Relaxed point defects in Si5N4O4 (Pmc21)

Each is one defect in a periodic cell, named by the atoms that it adds and removes. Nearby atoms may have rearranged, and its site needn't be the most stable one. Unless it was free, the lattice is the bulk crystal's, which may come from another functional.

One interstitial He atom (HeN16O16Si20), relaxed in PBEsol with the lattice free:
53
Lattice="-11.5717 5.5693 0.0024 -11.5717 0.0021 4.8902 23.1433 0 0" pbc="T T T"
O 5.788 0.51 0.637
O 17.365 0.51 0.637
N -2.458 2.141 0.611
N 2.468 2.141 0.611
N 9.123 2.141 0.612
N 14.031 2.141 0.612
N -9.545 4.935 0.608
N -2.018 4.925 0.611
N 2.028 4.925 0.611
N 9.555 4.935 0.608
O 11.577 1.072 1.145
O 0.005 1.123 1.155
O -7.09 3.827 1.167
O -4.477 3.826 1.17
O 4.487 3.826 1.17
O 7.1 3.827 1.167
Si -1.589 0.86 1.38
Si 1.599 0.86 1.38
Si 9.982 0.851 1.379
Si 13.171 0.851 1.379
He 11.577 3.46 1.374
Si -8.692 3.638 1.383
Si -2.875 3.635 1.385
Si 2.885 3.635 1.385
Si 8.702 3.638 1.383
Si -5.783 4.709 1.516
Si 5.793 4.709 1.516
N -1.987 0.721 3.057
N 1.997 0.721 3.057
N 9.588 0.722 3.056
N 13.566 0.722 3.056
N -14.029 3.506 3.055
N -9.104 3.506 3.055
N -2.462 3.506 3.058
N 2.472 3.506 3.058
O -17.349 5.122 3.085
O -5.785 5.122 3.085
O -7.096 1.796 3.608
O -4.465 1.797 3.615
O 4.475 1.797 3.615
O 7.106 1.796 3.608
O -11.567 4.506 3.649
O 0.005 4.494 3.629
Si -8.697 2.005 3.827
Si -2.864 2.005 3.83
Si 2.874 2.005 3.83
Si 8.707 2.005 3.827
Si -13.161 4.784 3.834
Si -9.972 4.784 3.834
Si -1.588 4.784 3.83
Si 1.598 4.784 3.83
Si -5.781 0.923 3.958
Si 5.791 0.923 3.958
